Relaxed structures from a DFT study of one He atom in amorphous TiO2

They can include metastable forms, forms that only their symmetry keeps from distorting, and reference structures, such as a clean host or a free molecule. Many lattices were held, and may come from another functional. Learned potentials proposed many of the starting structures, and made any amorphous part.

A cell of the film with one added He (1 He, 72 O and 36 Ti atoms), relaxed in r2SCAN+rVV10:
109
Lattice="10.7919 -0.0655 -0.2693 -0.0672 10.9667 -0.2822 -0.2748 -0.2858 10.7165" pbc="T T T"
O 9.634 9.523 -0.267
O 10.618 1.473 -0.196
O 7.019 10.336 -0.094
O 8.341 5.277 -0.012
O 1.12 6.567 0.015
Ti 3.157 10.06 -0.023
Ti 7.215 3.367 0.14
O 1.52 10.677 0.072
O 2.634 2.603 0.188
Ti 6.543 6.622 0.207
Ti 4.149 3.637 0.395
O 5.923 4.852 0.423
Ti 10.628 10.782 0.531
O 4.227 0.579 0.698
Ti 0.984 2.917 0.765
O 6.73 1.643 0.951
O 5.465 7.804 1.018
O 3.188 6.587 1.288
O 10.294 5.999 1.413
O 9.181 0.666 1.745
O 3.248 9.372 1.697
O 8.168 3.483 1.755
O 7.673 6.9 1.813
O 1.729 4.388 1.92
Ti 7.39 0.035 2.016
Ti 8.733 5.302 2.025
Ti 1.501 6.315 1.984
O 4.54 3.565 2.212
He 2.874 1.552 2.391
O 0.443 2.358 2.508
Ti 4.942 8.679 2.529
O 0.436 10.181 2.487
O 5.806 10.207 2.466
O 8.286 9.582 2.933
Ti 9.195 2.196 2.982
O 1.453 7.809 3.05
O 9.915 4.046 3.168
O 7.427 1.396 3.32
Ti 2.187 9.607 3.335
Ti 1.128 3.85 3.64
Ti 7.853 7.724 3.634
Ti 10.008 9.936 3.697
O 1.029 5.676 3.94
O 8.381 5.838 3.876
O 5.947 7.649 3.851
O 9.857 8.015 3.856
Ti 4.504 3.822 3.956
O 10.119 0.924 4.135
O 3.933 5.638 4.095
O 3.703 8.639 4.051
O 2.907 0.238 4.291
O 2.711 3.147 4.451
O 4.973 2.04 4.68
O 1.006 9.459 4.845
O 8.645 2.732 4.875
O 6.114 4.31 4.861
Ti 0.678 7.388 4.875
Ti 9.458 4.651 4.986
Ti 6.79 1.71 5.075
Ti 4.197 7.077 5.074
Ti 3.104 1.5 5.486
O 0.293 3.578 5.528
O 7.904 8.21 5.476
O 10.289 6.217 5.705
O 2.413 7.184 5.706
O 9.678 10.29 5.702
O 7.045 0.091 5.809
Ti 10.43 1.888 5.759
O 1.344 1.125 6.293
Ti 8.013 9.754 6.444
O 8.429 4.739 6.471
Ti 6.547 4.63 6.598
O 4.841 5.868 6.648
O 4.189 0.809 6.84
O 6.609 2.617 6.76
O 4.34 8.235 6.927
Ti 0.745 10.3 6.892
Ti 9.017 6.761 7.08
O 0.595 8.31 7.089
O 3.622 3.242 7.295
O 7.113 6.433 7.272
O 9.683 2.174 7.363
O 2.567 9.869 7.363
Ti 2.301 7.942 7.53
Ti 4.561 10.133 7.527
O 6.396 9.177 7.709
O 8.849 8.46 7.788
Ti 5.195 2.291 7.918
Ti 5.73 7.37 8.007
Ti 3.879 4.898 8.061
O 2.44 6.114 8.123
O 5.697 4.175 8.301
O 8.311 -0.16 8.526
O 0.124 0.083 8.541
O 5.776 0.605 8.548
O 9.714 6.045 8.529
Ti 9.364 1.261 8.88
O 4.777 6.484 9.312
Ti 7.9 9.167 9.35
O 4.342 9.799 9.278
O 7.968 2.396 9.584
O 7.058 7.511 9.622
O 2.479 8.174 9.561
O 3.216 4.577 9.901
O 5.014 2.382 9.972
Ti 9.894 5.324 10.18
Ti 2.607 6.431 10.196
O -0.199 3.771 10.344
Ti 5.431 0.405 10.417

A cell of the film with one added He (1 He, 72 O and 36 Ti atoms), relaxed in r2SCAN+rVV10:
109
Lattice="10.7919 -0.0655 -0.2693 -0.0672 10.9667 -0.2822 -0.2748 -0.2858 10.7165" pbc="T T T"
O 10.64 1.49 -0.201
O 9.568 9.58 -0.229
O 6.992 10.371 -0.1
O 8.355 5.298 -0.01
O 1.142 6.579 0.015
Ti 3.157 10.073 -0.027
Ti 7.227 3.384 0.141
O 1.501 10.642 0.051
O 2.654 2.601 0.245
Ti 6.557 6.638 0.211
Ti 4.158 3.66 0.403
O 5.934 4.868 0.423
Ti 10.623 10.807 0.531
O 4.208 0.6 0.729
Ti 1 2.929 0.79
O 6.724 1.671 0.953
O 5.479 7.819 1.02
O 3.206 6.593 1.291
O 10.308 6.026 1.412
O 9.182 0.705 1.746
O 3.258 9.361 1.68
O 8.18 3.503 1.755
O 7.685 6.919 1.814
O 1.736 4.415 1.927
Ti 7.392 0.066 2.006
Ti 8.749 5.323 2.022
Ti 1.514 6.341 1.987
O 4.557 3.586 2.217
O 0.478 2.365 2.522
Ti 4.953 8.706 2.525
O 0.429 10.189 2.474
O 5.813 10.236 2.462
O 8.292 9.604 2.929
Ti 9.203 2.218 2.987
O 1.47 7.831 3.056
O 9.932 4.063 3.164
O 7.434 1.422 3.318
Ti 2.198 9.635 3.313
Ti 1.146 3.882 3.648
Ti 7.87 7.748 3.633
Ti 10.014 9.958 3.686
O 5.958 7.678 3.85
O 8.399 5.859 3.872
O 9.873 8.042 3.861
Ti 4.524 3.85 3.955
O 1.037 5.702 3.951
O 2.89 0.328 4.149
O 10.126 0.942 4.137
O 3.959 5.673 4.08
O 3.72 8.693 4.056
O 2.734 3.184 4.455
O 4.99 2.063 4.671
O 1.033 9.503 4.829
O 8.66 2.752 4.877
O 6.132 4.336 4.858
Ti 0.693 7.427 4.898
Ti 9.473 4.675 4.982
Ti 6.808 1.724 5.076
Ti 4.228 7.107 5.061
Ti 3.127 1.509 5.423
O 0.309 3.599 5.529
O 7.915 8.219 5.479
O 10.295 6.237 5.707
O 2.445 7.202 5.689
O 9.69 10.295 5.695
O 7.065 0.106 5.805
Ti 10.453 1.908 5.756
O 1.367 1.134 6.264
Ti 8.035 9.768 6.442
O 8.438 4.761 6.465
Ti 6.558 4.647 6.596
O 4.85 5.886 6.642
O 4.2 0.806 6.792
O 6.618 2.635 6.754
O 4.347 8.255 6.931
Ti 0.768 10.322 6.869
O 0.624 8.316 7.018
Ti 9.019 6.777 7.083
O 3.626 3.253 7.299
O 7.118 6.447 7.279
O 9.705 2.194 7.362
O 2.575 9.885 7.367
Ti 2.33 7.95 7.509
Ti 4.566 10.159 7.52
O 6.395 9.2 7.714
O 8.849 8.476 7.795
Ti 5.196 2.31 7.905
Ti 5.737 7.385 8.012
Ti 3.885 4.913 8.055
O 2.446 6.127 8.111
O 5.703 4.186 8.296
O 8.317 -0.135 8.516
O 0.135 0.095 8.52
O 5.765 0.631 8.546
O 9.717 6.05 8.526
Ti 9.38 1.28 8.876
O 4.785 6.485 9.309
Ti 7.872 9.206 9.347
O 4.333 9.848 9.28
He 0.138 8.331 9.453
O 7.984 2.41 9.589
O 7.051 7.537 9.622
O 2.537 8.176 9.55
O 3.216 4.582 9.896
O 5.007 2.403 9.969
Ti 9.914 5.338 10.181
Ti 2.634 6.442 10.201
Ti 5.4 0.441 10.425
O -0.182 3.785 10.358

A cell of the film with one added He (1 He, 72 O and 36 Ti atoms), relaxed in r2SCAN+rVV10:
109
Lattice="10.4854 0.1051 0.0141 0.1136 10.9797 0.2415 0.0164 0.2388 10.7109" pbc="T T T"
Ti 5.457 0.365 0.207
O 10.304 3.541 0.176
O 5.888 7.725 0.257
O 4.688 3.183 0.646
O 0.314 7.075 0.604
He 8.01 5.743 0.67
Ti 2.467 10.561 0.832
O 3.687 0.898 0.943
O 2.314 4.022 0.857
Ti 7.347 8.947 0.951
Ti 3.918 4.972 1.151
O 3.52 6.741 1.213
O 6.547 1.269 1.315
Ti 9.908 10.9 1.37
Ti 4.583 8.158 1.647
O 9.528 1.555 1.697
Ti 6.593 3.252 1.848
O 5.689 9.832 1.758
O 8.212 10.34 1.945
O 10.525 5.239 2
Ti 9.902 3.353 2.096
O 8.152 7.657 2.126
O 2.966 9.183 2.104
O 5.537 4.828 2.278
Ti 10.112 7.089 2.426
O 1.276 11.028 2.441
O 8.199 3.759 2.545
O 10.393 9.059 2.512
O 5.521 7.391 2.998
Ti 6.866 0.268 3.052
O 0.724 2.699 3.248
O 3.155 4.97 3.292
O 6.229 2.216 3.397
O 1.324 7.167 3.494
Ti 1.445 9.215 3.455
Ti 1.897 1.381 3.68
O 3.508 2.134 3.714
Ti 4.957 5.668 3.882
O 9.105 6.39 3.876
Ti 7.411 7.528 3.91
O 7.026 9.343 4.104
O 8.219 0.629 4.164
O 5.357 0.191 4.429
Ti 2.119 5.823 4.5
O 2.436 10.536 4.545
Ti 5.007 2.143 4.778
O 6.531 6.073 4.823
O 3.751 6.753 4.853
O 0.47 4.946 4.952
O 5.117 4.119 5.136
O 0.582 9.112 5.187
O 1.479 1.509 5.519
O 8.374 7.797 5.569
Ti 9.427 6.105 5.736
O 9.428 2.618 5.793
Ti 6.159 9.854 5.777
O 6.746 1.905 5.922
O 5.244 8.407 5.929
Ti 8.49 1.097 5.963
Ti 0.507 3.384 6.155
Ti 1.595 10.613 6.247
O 2.357 3.687 6.345
Ti 9.577 9.047 6.398
Ti 6.146 4.943 6.489
O 4.341 1.867 6.587
O 2.267 6.356 6.629
O 7.869 10.014 6.594
O 10.228 10.978 6.572
O 8.026 5.236 6.669
Ti 3.793 7.499 6.707
O 10.285 7.315 6.82
O 2.833 9.129 6.837
O 10.342 4.918 7.289
O 5.129 6.14 7.325
Ti 2.7 2.295 7.446
O 2.428 0.303 7.621
Ti 6.036 1.586 7.638
O 5.418 10.617 7.655
O 6.067 3.568 7.807
O 7.73 0.834 7.908
O 0.781 2.411 7.95
Ti 1.074 6.261 8.039
O 9.606 9.27 8.294
Ti 3.828 9.947 8.353
Ti 8.692 4.967 8.504
O 4.256 8.073 8.543
O 6.957 8.309 8.513
Ti 7.854 9.902 8.742
O 8.864 3.256 8.807
O 1.34 7.928 8.83
O 3.345 3.034 9.005
O 6.998 5.602 9.071
Ti 5.795 7.097 9.215
O 1.835 5.409 9.432
O 9.851 6.077 9.447
O 5.561 1.812 9.485
Ti 10.288 2.297 9.577
Ti 5.757 3.953 9.706
Ti 0.118 8.615 9.927
O 9.495 0.777 10.039
O 4.776 5.551 10.157
O 3.753 10.24 10.204
O 6.76 10.443 10.211
O 1.524 1.564 10.529
O 8.751 9.076 10.479
Ti 2.979 2.713 10.752
O 7.133 3.749 10.794
Ti 0.621 5.41 10.815
O 0.919 9.98 10.822

A cell of the film with one added He (1 He, 72 O and 36 Ti atoms), relaxed in r2SCAN+rVV10:
109
Lattice="10.4854 0.1051 0.0141 0.1136 10.9797 0.2415 0.0164 0.2388 10.7109" pbc="T T T"
Ti 2.918 2.472 0.081
Ti 5.412 0.339 0.185
O 5.888 7.762 0.31
O 4.685 3.176 0.65
O 0.462 7.049 0.659
Ti 2.449 10.561 0.832
O 2.32 4.056 0.886
O 3.646 0.913 0.994
O 9.631 1.552 1.04
Ti 7.36 8.947 0.983
Ti 3.964 4.996 1.11
Ti 9.87 10.716 1.154
O 6.502 1.257 1.313
O 3.539 6.74 1.317
Ti 4.602 8.173 1.704
Ti 6.521 3.211 1.812
O 5.709 9.848 1.808
Ti 9.886 3.288 1.886
O 10.429 5.188 1.964
O 8.224 10.375 1.966
O 8.133 7.605 2.132
O 2.962 9.19 2.096
O 5.518 4.828 2.301
O 8.204 3.559 2.42
Ti 10.087 7.025 2.44
O 10.365 8.998 2.443
O 1.181 10.966 2.353
O 0.624 2.562 3.049
O 5.55 7.406 3.043
Ti 6.816 0.278 3.053
O 6.16 2.223 3.395
O 3.13 4.938 3.417
Ti 1.389 9.189 3.413
O 1.274 7.144 3.514
Ti 1.853 1.35 3.634
O 3.449 2.141 3.743
Ti 4.921 5.67 3.91
O 9.095 6.384 3.923
Ti 7.404 7.533 3.95
O 8.202 0.679 4.139
O 7.065 9.359 4.136
O 5.341 0.188 4.442
O 2.396 10.535 4.477
Ti 2.104 5.837 4.567
He 7.76 3.908 4.681
Ti 4.954 2.16 4.789
O 3.744 6.825 4.836
O 6.524 6.078 4.856
O 0.466 4.908 5.009
O 0.524 9.165 5.138
O 5.105 4.135 5.168
O 1.38 1.498 5.438
O 8.362 7.786 5.637
Ti 9.437 6.104 5.784
Ti 6.181 9.879 5.818
Ti 8.468 1.093 5.942
O 6.713 1.891 5.917
O 9.412 2.604 5.857
O 5.316 8.402 5.954
Ti 1.564 10.63 6.205
Ti 0.48 3.369 6.258
O 2.326 3.626 6.414
Ti 9.575 9.034 6.425
Ti 6.169 4.984 6.508
O 4.309 1.898 6.614
O 2.348 6.305 6.643
O 7.893 10.043 6.646
O 10.214 10.96 6.63
O 10.398 7.321 6.741
Ti 3.822 7.537 6.705
O 8.045 5.289 6.788
O 2.848 9.137 6.784
O 10.349 4.928 7.369
O 5.195 6.184 7.361
O 2.401 0.305 7.587
Ti 5.975 1.632 7.62
Ti 2.666 2.282 7.556
O 5.378 10.649 7.628
O 6.058 3.597 7.826
O 7.695 0.895 7.909
O 0.751 2.389 8.011
Ti 1.131 6.254 8.038
O 9.633 9.158 8.333
Ti 3.829 9.968 8.345
O 4.307 8.129 8.531
Ti 8.737 5 8.618
O 7.051 8.434 8.662
O 8.839 3.234 8.826
O 1.453 7.929 8.804
Ti 8.064 10.123 8.857
O 3.369 3.062 9.059
O 7.065 5.667 9.153
Ti 5.909 7.212 9.207
O 1.902 5.406 9.41
O 9.92 6.25 9.44
O 5.546 1.793 9.49
Ti 10.159 2.191 9.623
O 9.422 0.522 9.708
Ti 5.719 3.97 9.703
Ti 0.182 8.481 9.913
O 4.782 5.578 10.166
O 3.816 10.317 10.2
O 6.812 10.466 10.259
O 1.536 1.538 10.463
O 10.351 3.893 10.722
O 8.902 9.188 10.656
O 7.105 3.765 10.77
Ti 0.71 5.437 10.817
O 0.963 9.92 10.752

A cell of the film with one added He (1 He, 72 O and 36 Ti atoms), relaxed in r2SCAN+rVV10:
109
Lattice="10.4854 0.1051 0.0141 0.1136 10.9797 0.2415 0.0164 0.2388 10.7109" pbc="T T T"
O 7.135 3.54 0.111
Ti 5.455 0.367 0.219
O 10.3 3.541 0.17
O 5.87 7.728 0.252
O 4.691 3.177 0.644
O 0.339 7.076 0.604
Ti 2.453 10.552 0.807
O 3.676 0.892 0.937
O 2.312 4.016 0.859
Ti 7.342 8.943 0.952
Ti 3.916 4.959 1.158
O 3.511 6.728 1.209
O 6.544 1.268 1.327
Ti 9.891 10.9 1.361
Ti 4.575 8.142 1.631
O 9.496 1.553 1.701
O 5.668 9.825 1.755
Ti 6.599 3.255 1.864
O 10.51 5.238 1.991
O 2.921 9.168 2.048
O 8.195 10.326 1.955
Ti 9.887 3.347 2.087
O 8.144 7.605 2.089
O 5.526 4.808 2.291
Ti 10.097 7.076 2.409
O 1.252 11.029 2.413
O 10.366 9.058 2.499
O 8.197 3.77 2.571
O 5.536 7.361 2.968
Ti 6.866 0.266 3.069
O 0.719 2.708 3.229
O 3.151 4.981 3.301
O 6.236 2.211 3.411
Ti 1.416 9.222 3.428
O 1.318 7.174 3.484
Ti 1.892 1.393 3.669
O 3.512 2.13 3.717
Ti 4.956 5.669 3.887
O 9.105 6.39 3.877
Ti 7.411 7.51 3.898
He 4.233 9.164 4.041
O 7.008 9.326 4.1
O 8.221 0.619 4.178
O 5.378 0.197 4.467
Ti 2.117 5.847 4.501
O 2.396 10.555 4.516
Ti 5.011 2.137 4.786
O 6.537 6.07 4.821
O 3.761 6.774 4.851
O 0.476 4.957 4.957
O 5.114 4.12 5.141
O 0.576 9.112 5.178
O 1.478 1.519 5.51
O 8.384 7.803 5.559
Ti 9.426 6.109 5.74
O 9.435 2.625 5.788
Ti 6.187 9.832 5.798
O 6.761 1.936 5.937
Ti 8.493 1.109 5.973
O 5.328 8.359 6.01
Ti 0.512 3.393 6.162
Ti 1.59 10.622 6.233
O 2.36 3.687 6.352
Ti 9.584 9.045 6.394
Ti 6.145 4.933 6.495
O 4.349 1.87 6.597
O 2.277 6.356 6.626
O 7.88 10.017 6.603
O 10.234 10.98 6.578
O 8.023 5.254 6.684
Ti 3.809 7.498 6.713
O 10.291 7.316 6.82
O 2.868 9.136 6.791
O 10.342 4.925 7.296
O 5.126 6.116 7.346
Ti 2.699 2.29 7.445
O 2.424 0.296 7.605
Ti 6.044 1.593 7.647
O 5.429 10.62 7.659
O 6.078 3.576 7.827
O 7.735 0.835 7.912
O 0.778 2.411 7.944
Ti 1.085 6.265 8.034
O 9.606 9.264 8.297
Ti 3.835 9.948 8.337
Ti 8.694 4.98 8.516
O 4.251 8.074 8.546
O 6.959 8.312 8.527
O 8.859 3.266 8.804
O 1.352 7.934 8.817
Ti 7.86 9.903 8.753
O 3.346 3.021 9.003
O 7.01 5.616 9.102
Ti 5.795 7.094 9.217
O 1.834 5.402 9.427
O 5.581 1.818 9.496
O 9.853 6.096 9.457
Ti 10.283 2.302 9.572
Ti 5.771 3.957 9.725
Ti 0.12 8.604 9.919
O 9.478 0.79 10.04
O 4.776 5.546 10.164
O 3.744 10.251 10.18
O 6.759 10.442 10.22
O 1.515 1.572 10.513
O 8.757 9.09 10.488
Ti 2.975 2.706 10.748
Ti 0.623 5.41 10.811
O 0.899 9.987 10.798

A cell of the film with one added He (1 He, 72 O and 36 Ti atoms), relaxed in r2SCAN+rVV10:
109
Lattice="10.4854 0.1051 0.0141 0.1136 10.9797 0.2415 0.0164 0.2388 10.7109" pbc="T T T"
O 7.138 3.568 0.088
Ti 5.47 0.386 0.196
O 10.325 3.516 0.155
O 5.807 7.749 0.271
O 4.713 3.164 0.617
O 0.363 7.063 0.593
Ti 2.466 10.56 0.813
O 3.686 0.901 0.941
O 2.347 4.035 0.867
Ti 7.366 8.934 0.969
Ti 3.995 4.939 1.06
O 6.573 1.275 1.302
Ti 9.915 10.864 1.34
O 9.531 1.528 1.648
Ti 4.63 8.199 1.71
O 3.714 6.568 1.815
O 5.708 9.858 1.806
Ti 6.627 3.253 1.868
O 8.22 10.322 1.939
O 10.492 5.219 1.977
O 2.968 9.141 2.042
Ti 9.916 3.316 2.071
O 8.158 7.61 2.089
O 5.531 4.767 2.306
Ti 10.122 7.053 2.424
O 1.286 11 2.404
O 10.393 9.046 2.475
O 8.224 3.735 2.567
Ti 6.856 0.265 3.042
O 5.638 7.497 3.051
O 0.744 2.67 3.193
O 6.23 2.206 3.389
Ti 1.425 9.16 3.443
O 1.278 7.142 3.483
O 3.098 4.831 3.603
Ti 1.909 1.35 3.656
O 3.52 2.093 3.694
Ti 4.849 5.787 3.774
O 9.098 6.408 3.894
Ti 7.425 7.525 3.926
O 7.096 9.364 4.124
O 8.226 0.646 4.15
O 5.37 0.191 4.417
O 2.426 10.504 4.514
Ti 2.086 5.816 4.619
Ti 5.003 2.197 4.768
O 6.464 6.074 4.779
O 3.683 6.908 4.786
O 0.412 4.924 4.975
O 5.097 4.122 5.116
O 0.551 9.113 5.159
O 1.471 1.497 5.486
O 8.331 7.771 5.628
O 9.42 2.613 5.78
Ti 9.398 6.093 5.753
Ti 6.183 9.875 5.765
Ti 8.492 1.089 5.938
O 6.747 1.915 5.912
O 5.282 8.42 5.929
Ti 0.482 3.376 6.177
Ti 1.587 10.608 6.218
O 2.325 3.68 6.367
Ti 6.109 4.966 6.429
Ti 9.567 9.035 6.399
O 4.338 1.887 6.585
O 7.881 10.03 6.606
O 10.226 10.968 6.571
O 7.995 5.226 6.673
O 2.311 6.318 6.652
Ti 3.808 7.536 6.661
O 10.315 7.305 6.781
O 2.828 9.136 6.811
O 10.317 4.915 7.317
O 5.131 6.175 7.312
Ti 2.693 2.282 7.447
O 2.419 0.307 7.591
Ti 6.032 1.623 7.614
O 5.429 10.646 7.643
O 6.062 3.6 7.802
O 7.729 0.852 7.91
O 0.757 2.39 7.949
Ti 1.075 6.25 8.025
O 9.592 9.251 8.291
Ti 3.843 9.976 8.33
Ti 8.661 4.959 8.516
O 4.264 8.114 8.513
O 6.959 8.349 8.532
O 8.84 3.246 8.813
O 1.307 7.924 8.777
Ti 7.879 9.966 8.752
O 3.329 3.006 9.013
O 6.983 5.636 9.098
Ti 5.807 7.147 9.171
O 1.835 5.433 9.445
O 5.608 1.841 9.486
O 9.823 6.071 9.461
Ti 10.267 2.273 9.564
Ti 5.783 3.955 9.703
Ti 0.113 8.592 9.919
O 9.488 0.732 10
O 4.729 5.591 10.139
O 3.774 10.3 10.165
O 6.758 10.445 10.226
O 1.514 1.549 10.518
He 2.905 7.817 10.528
O 8.765 9.088 10.491
Ti 2.955 2.701 10.76
Ti 0.599 5.401 10.802
O 0.938 9.959 10.784

A cell of the film with one added He (1 He, 72 O and 36 Ti atoms), relaxed in r2SCAN+rVV10:
109
Lattice="10.4854 0.1051 0.0141 0.1136 10.9797 0.2415 0.0164 0.2388 10.7109" pbc="T T T"
Ti 2.887 2.473 0.107
O 7.14 3.549 0.133
Ti 5.413 0.354 0.188
O 5.859 7.772 0.323
O 4.7 3.178 0.638
O 0.601 7.028 0.676
Ti 2.427 10.558 0.807
O 9.56 1.529 0.949
O 2.338 4.099 0.9
O 3.632 0.921 0.992
Ti 4.015 5.006 1.041
Ti 7.349 8.948 0.966
Ti 9.854 10.66 1.131
O 6.5 1.255 1.321
O 3.575 6.696 1.481
Ti 4.607 8.184 1.737
Ti 9.774 3.234 1.808
O 10.085 5.212 1.767
O 5.711 9.861 1.821
Ti 6.507 3.213 1.874
O 8.215 10.362 1.963
O 8.114 7.603 2.142
O 2.954 9.188 2.071
O 5.513 4.838 2.311
O 1.137 10.944 2.313
Ti 10.022 7.008 2.406
O 10.347 8.979 2.414
O 8.162 3.464 2.567
O 0.568 2.533 2.906
He 1.312 4.626 2.907
Ti 6.776 0.265 3.056
O 5.589 7.439 3.071
O 6.078 2.187 3.393
Ti 1.367 9.147 3.392
O 1.256 7.113 3.49
Ti 1.801 1.341 3.587
O 3.231 4.89 3.668
O 3.395 2.132 3.754
Ti 4.928 5.717 3.911
O 9.125 6.415 3.945
Ti 7.413 7.55 3.975
O 8.175 0.692 4.128
O 7.084 9.375 4.158
O 2.37 10.536 4.429
O 5.315 0.175 4.462
Ti 2.131 5.89 4.641
Ti 4.9 2.178 4.806
O 3.74 6.955 4.802
O 6.557 6.059 4.853
O 0.474 4.927 5.06
O 0.521 9.158 5.127
O 5.156 4.12 5.189
O 1.299 1.496 5.364
O 8.36 7.784 5.676
O 9.368 2.655 5.822
Ti 9.446 6.109 5.801
Ti 6.196 9.904 5.847
Ti 8.459 1.121 5.913
O 6.691 1.887 5.911
O 5.397 8.392 5.986
Ti 1.549 10.632 6.159
Ti 0.461 3.371 6.263
O 2.305 3.586 6.429
Ti 9.576 9.037 6.443
Ti 6.194 4.977 6.512
O 4.295 1.905 6.639
O 2.404 6.287 6.641
O 10.204 10.963 6.615
O 10.433 7.322 6.73
Ti 3.867 7.562 6.68
O 2.874 9.143 6.749
O 7.905 10.061 6.669
O 8.068 5.264 6.798
O 10.365 4.926 7.411
O 5.23 6.201 7.357
O 2.38 0.304 7.544
Ti 5.972 1.649 7.618
Ti 2.645 2.262 7.586
O 5.377 10.664 7.636
O 6.066 3.603 7.845
O 7.703 0.93 7.899
O 0.715 2.356 7.994
Ti 1.164 6.261 8.027
O 9.649 9.139 8.341
Ti 3.824 9.975 8.331
O 4.332 8.153 8.524
Ti 8.765 4.999 8.636
O 7.091 8.438 8.705
O 8.805 3.224 8.821
O 1.491 7.931 8.793
Ti 8.132 10.193 8.879
O 3.345 3.026 9.087
O 7.103 5.662 9.17
Ti 5.938 7.233 9.187
O 1.909 5.381 9.383
O 9.949 6.31 9.444
O 5.59 1.82 9.507
Ti 10.13 2.171 9.593
O 9.4 0.468 9.66
Ti 5.796 3.954 9.735
Ti 0.203 8.415 9.919
O 4.809 5.583 10.133
O 3.808 10.349 10.175
O 6.823 10.474 10.259
O 1.522 1.525 10.454
O 10.39 3.853 10.652
O 8.937 9.181 10.695
O 0.963 9.898 10.723
Ti 0.704 5.431 10.791

A cell of the film with one added He (1 He, 72 O and 36 Ti atoms), relaxed in r2SCAN+rVV10:
109
Lattice="10.5859 0.2102 0.2485 0.2099 10.8415 0.0935 0.2492 0.0987 10.7873" pbc="T T T"
O 4.96 10.312 0.214
O 7.524 3.661 0.26
O 10.183 9.676 0.492
O 6.753 1.202 0.623
Ti 4.109 8.36 0.561
O 4.37 4.46 0.715
O 1.645 4.88 0.66
Ti 5.746 2.717 0.776
O 0.263 6.908 0.793
Ti 3.297 0.388 0.861
O 9.517 4.663 0.939
Ti 6.675 10.255 0.912
O 1.351 0.115 1.301
O 7.31 6.297 1.319
O 3.323 6.838 1.269
O 4.218 1.823 1.392
O 9.647 1.863 1.43
O 5.92 8.251 1.415
Ti 1.636 6.207 1.984
Ti 7.967 4.625 2.066
Ti 10.269 8.694 2.052
O 6.171 3.827 2.251
O 3.687 9.824 2.301
Ti 0.202 1.102 2.451
O 1.536 2.374 2.561
Ti 4.521 4.901 2.571
O 1.447 8.169 2.592
O 6.98 10.284 2.689
O 8.706 8.126 2.754
Ti 7.004 7.445 2.921
O 2.662 4.921 3.059
O 10.259 10.26 3.135
O 8.599 3.475 3.283
O 0.206 6.055 3.296
O 5.136 6.388 3.412
Ti 2.441 9.414 3.558
O 7.667 5.844 3.745
Ti 2.462 3.148 3.871
O 4.401 3.536 3.924
O 1.414 0.088 4.213
O 6.71 1.444 4.313
O 9.736 1.467 4.36
O 6.294 8.402 4.397
Ti 6.812 10.241 4.474
O 3.484 8.523 4.709
Ti 8.244 2.555 4.841
O 3.289 1.695 4.916
Ti 10.12 10.484 5.016
Ti 5.195 2.252 5.084
Ti 10.528 7.001 5.124
Ti 4.709 7.191 5.138
O 1.197 3.006 5.162
O 0.519 8.577 5.162
O 6.665 3.697 5.258
O 8.424 9.985 5.262
Ti 7.577 5.244 5.572
O 5.35 10.775 5.572
O 9.16 4.095 5.808
O 3.627 5.912 5.785
O 0.964 5.727 5.897
Ti 1.681 1.225 5.978
O 8.926 6.742 6.022
O 6.145 6.331 6.137
O 8.249 1.68 6.6
O 2.661 10.227 6.704
O 10.812 11.07 6.745
Ti 10.788 4.318 6.841
O 5.096 2.531 6.9
Ti 4.473 9.929 6.934
O 4.931 8.171 7.061
Ti 1.152 9.024 7.072
O 0.32 2.275 7.286
Ti 2.618 5.828 7.334
O 2.167 7.643 7.286
He 7.113 9.89 7.412
O 2.716 1.716 7.473
O 1.887 4.136 7.51
O 7.452 5.158 7.663
O 9.968 8.36 7.827
Ti 9.329 1.348 7.912
Ti 5.855 6.623 8.033
Ti 8.947 6.785 7.992
O 10.023 5.307 8.293
O 4.982 10.998 8.318
Ti 4.423 1.92 8.418
O 4.223 5.687 8.463
O 7.351 7.67 8.491
Ti 1.595 2.441 8.872
O 0.892 9.552 8.852
O 8.935 10.691 8.865
O 8.71 2.812 9.042
Ti 7.226 4.03 9.185
O 1.842 6.021 9.27
O 5.813 2.881 9.527
O 3.255 3.347 9.48
O 0.242 1.239 9.556
Ti 9.607 9.2 9.567
O 0.563 3.679 9.794
O 6.577 5.675 9.807
O 9.329 7.116 9.94
O 5.282 7.759 9.926
O 2.727 1.019 9.954
Ti 3.336 4.99 10.209
Ti 1.488 10.513 10.345
Ti 10.887 5.865 10.474
Ti 7.073 7.397 10.596
O 2.893 9.327 10.64
O 7.952 9.166 10.671
Ti 9.658 3.011 10.761
